Relaxed structures from a DFT study of an adlayer of atomic H on Mo(321)

They can include metastable forms and reference structures, such as a clean host or a free molecule. Learned potentials proposed many of the starting structures, and made any amorphous part.

A slab (H26Mo66), relaxed in rev-vdW-DF2 with the first 30 atoms held:
92
Lattice="9.9571 0 0 -1.9914 11.1768 0 0 0 22.5" pbc="T T F"
Mo 0 0 6
Mo 7.966 1.863 6
Mo 5.974 3.726 6
Mo 3.983 5.588 6
Mo 1.991 7.451 6
Mo 0 9.314 6
Mo 2.987 0.532 6.841
Mo 0.996 2.395 6.841
Mo 8.961 4.258 6.841
Mo 6.97 6.121 6.841
Mo 4.978 7.983 6.841
Mo 2.987 9.846 6.841
Mo 5.974 1.065 7.683
Mo 3.983 2.927 7.683
Mo 1.991 4.79 7.683
Mo 0 6.653 7.683
Mo 7.966 8.516 7.683
Mo 5.974 10.379 7.683
Mo 8.961 1.597 8.525
Mo 6.97 3.46 8.525
Mo 4.978 5.322 8.525
Mo 2.987 7.185 8.525
Mo 0.996 9.048 8.525
Mo -0.996 10.911 8.525
Mo 3.983 0.266 9.366
Mo 1.991 2.129 9.366
Mo 0 3.992 9.366
Mo 7.966 5.854 9.366
Mo 5.974 7.717 9.366
Mo 3.983 9.58 9.366
Mo 6.988 0.799 10.222
Mo 5 2.659 10.216
Mo 3.007 4.524 10.215
Mo 1.017 6.381 10.211
Mo -0.979 8.248 10.222
Mo 6.994 10.107 10.218
Mo 0.02 1.302 11.049
Mo 5.999 5.033 11.039
Mo 4.006 6.886 11.041
Mo 2.011 8.764 11.028
Mo 0.019 10.621 11.049
Mo 7.994 3.159 11.063
Mo 4.951 0.013 11.896
Mo 3 1.853 11.856
Mo 0.971 3.726 11.889
Mo 8.952 5.587 11.889
Mo 6.944 7.46 11.893
Mo 4.989 9.316 11.865
Mo 5.949 2.343 12.747
Mo 1.979 6.081 12.726
Mo 0.006 7.92 12.74
Mo 7.959 0.431 12.772
Mo 3.962 4.162 12.751
Mo 7.937 9.766 12.773
Mo 0.983 1.104 13.483
Mo 6.994 4.85 13.535
Mo 5.013 6.688 13.515
Mo 2.983 8.562 13.463
Mo 1.061 10.409 13.547
Mo 9.008 2.953 13.569
H 6.887 1.303 14.098
H 4.873 2.957 14.118
H 2.876 5.008 14.082
H 0.919 6.792 14.12
H 3.143 6.809 14.147
H -1.086 8.655 14.119
H 7.096 3.08 14.184
H 5.14 4.928 14.175
H 6.878 10.38 14.157
H -0.837 10.526 14.173
H 9.186 1.247 14.344
H 1.202 8.71 14.294
Mo 1.912 3.427 14.36
Mo -0.123 5.231 14.417
Mo 7.845 7.096 14.427
Mo 3.907 10.916 14.362
Mo 3.784 1.465 14.707
Mo 5.748 8.894 14.705
H 1.836 1.675 15.13
H 3.812 9.144 15.108
H 7.023 5.636 15.246
H 9.005 3.785 15.257
H 5.117 7.309 15.317
H 1.221 11.031 15.333
H 3.38 3.104 15.522
H 5.35 10.538 15.517
H 1.206 4.622 15.628
H 5.286 0.979 15.669
H -0.817 6.486 15.654
H 7.191 8.346 15.717
H 3.484 1.318 16.378
H 5.403 8.752 16.367

A slab (H26Mo66), relaxed in rev-vdW-DF2 with the first 30 atoms held:
92
Lattice="9.9571 0 0 -1.9914 11.1768 0 0 0 22.5" pbc="T T F"
Mo 0 0 6
Mo 7.966 1.863 6
Mo 5.974 3.726 6
Mo 3.983 5.588 6
Mo 1.991 7.451 6
Mo 0 9.314 6
Mo 2.987 0.532 6.841
Mo 0.996 2.395 6.841
Mo 8.961 4.258 6.841
Mo 6.97 6.121 6.841
Mo 4.978 7.983 6.841
Mo 2.987 9.846 6.841
Mo 5.974 1.065 7.683
Mo 3.983 2.927 7.683
Mo 1.991 4.79 7.683
Mo 0 6.653 7.683
Mo 7.966 8.516 7.683
Mo 5.974 10.379 7.683
Mo 8.961 1.597 8.525
Mo 6.97 3.46 8.525
Mo 4.978 5.322 8.525
Mo 2.987 7.185 8.525
Mo 0.996 9.048 8.525
Mo -0.996 10.911 8.525
Mo 3.983 0.266 9.366
Mo 1.991 2.129 9.366
Mo 0 3.992 9.366
Mo 7.966 5.854 9.366
Mo 5.974 7.717 9.366
Mo 3.983 9.58 9.366
Mo 6.995 0.8 10.214
Mo 5 2.658 10.214
Mo 3.009 4.518 10.215
Mo 1.016 6.38 10.215
Mo -0.977 8.245 10.222
Mo 6.995 10.11 10.217
Mo 7.992 3.166 11.042
Mo 5.994 5.037 11.029
Mo 4.003 6.894 11.04
Mo 2.01 8.756 11.048
Mo 0.028 1.296 11.05
Mo 0.025 10.617 11.062
Mo 2.972 1.854 11.892
Mo 0.982 3.724 11.886
Mo 8.944 5.599 11.887
Mo 6.954 7.465 11.893
Mo 4.977 9.314 11.851
Mo 2.97 11.171 11.894
Mo 7.943 0.446 12.741
Mo 5.959 2.358 12.718
Mo 3.979 4.198 12.738
Mo 1.984 6.052 12.757
Mo -0.002 7.902 12.77
Mo 7.958 9.745 12.768
Mo 1.002 1.1 13.544
Mo 8.979 2.98 13.526
Mo 7.011 4.856 13.524
Mo 4.969 6.673 13.455
Mo 2.986 8.545 13.493
Mo 1.039 10.41 13.575
H 6.871 1.294 14.073
H 4.891 3.058 14.111
H 2.892 4.907 14.123
H 0.922 6.785 14.138
H -1.085 8.567 14.126
H 6.878 10.45 14.118
H 9.102 1.2 14.178
H 7.102 3.091 14.156
H 5.142 4.94 14.167
H 3.157 6.826 14.24
H -0.85 10.497 14.199
H 1.195 8.694 14.324
Mo 3.847 1.507 14.419
Mo 1.854 3.346 14.422
Mo -0.117 5.221 14.427
Mo 3.887 10.9 14.357
Mo 5.789 9.003 14.624
Mo 7.804 7.045 14.667
H 5.757 7.248 15.137
H 3.876 9.12 15.11
H 8.987 3.775 15.237
H 3.04 0.053 15.267
H 1.011 1.911 15.252
H 7.095 5.488 15.307
H 5.393 10.553 15.524
H 5.197 0.932 15.625
H 7.341 8.67 15.572
H 3.154 2.751 15.665
H 1.147 4.585 15.669
H -0.752 6.476 15.713
H 7.47 6.861 16.324
H 5.456 8.743 16.274

A slab (Mo66), relaxed in rev-vdW-DF2 with the first 30 atoms held:
66
Lattice="9.9571 0 0 -1.9914 11.1768 0 0 0 22.5" pbc="T T F"
Mo 0 0 6
Mo 7.966 1.863 6
Mo 5.974 3.726 6
Mo 3.983 5.588 6
Mo 1.991 7.451 6
Mo 0 9.314 6
Mo 2.987 0.532 6.841
Mo 0.996 2.395 6.841
Mo 8.961 4.258 6.841
Mo 6.97 6.121 6.841
Mo 4.978 7.983 6.841
Mo 2.987 9.846 6.841
Mo 5.974 1.065 7.683
Mo 3.983 2.927 7.683
Mo 1.991 4.79 7.683
Mo 0 6.653 7.683
Mo 7.966 8.516 7.683
Mo 5.974 10.379 7.683
Mo 8.961 1.597 8.525
Mo 6.97 3.46 8.525
Mo 4.978 5.322 8.525
Mo 2.987 7.185 8.525
Mo 0.996 9.048 8.525
Mo -0.996 10.911 8.525
Mo 3.983 0.266 9.366
Mo 1.991 2.129 9.366
Mo 0 3.992 9.366
Mo 7.966 5.854 9.366
Mo 5.974 7.717 9.366
Mo 3.983 9.58 9.366
Mo 6.992 0.788 10.217
Mo 5.001 2.651 10.217
Mo 3.009 4.514 10.217
Mo 1.018 6.377 10.217
Mo -0.973 8.239 10.217
Mo 6.992 10.102 10.217
Mo 0.039 1.303 11.07
Mo 8.005 3.166 11.07
Mo 6.013 5.028 11.07
Mo 4.022 6.891 11.07
Mo 2.031 8.754 11.07
Mo 0.039 10.617 11.07
Mo 3.025 1.84 11.907
Mo 1.034 3.702 11.907
Mo -0.958 5.565 11.906
Mo 7.008 7.429 11.906
Mo 5.017 9.291 11.906
Mo 3.025 11.154 11.906
Mo 7.993 0.516 12.773
Mo 6.001 2.378 12.774
Mo 4.009 4.242 12.774
Mo 2.018 6.105 12.773
Mo 0.027 7.967 12.773
Mo 7.993 9.83 12.773
Mo 0.966 1.085 13.483
Mo 8.931 2.948 13.482
Mo 6.94 4.81 13.482
Mo 4.948 6.674 13.483
Mo 2.957 8.536 13.482
Mo 0.967 10.399 13.482
Mo 3.965 1.57 14.222
Mo 1.974 3.433 14.221
Mo -0.019 5.298 14.22
Mo 7.947 7.159 14.221
Mo 5.956 9.022 14.222
Mo 3.964 10.886 14.221
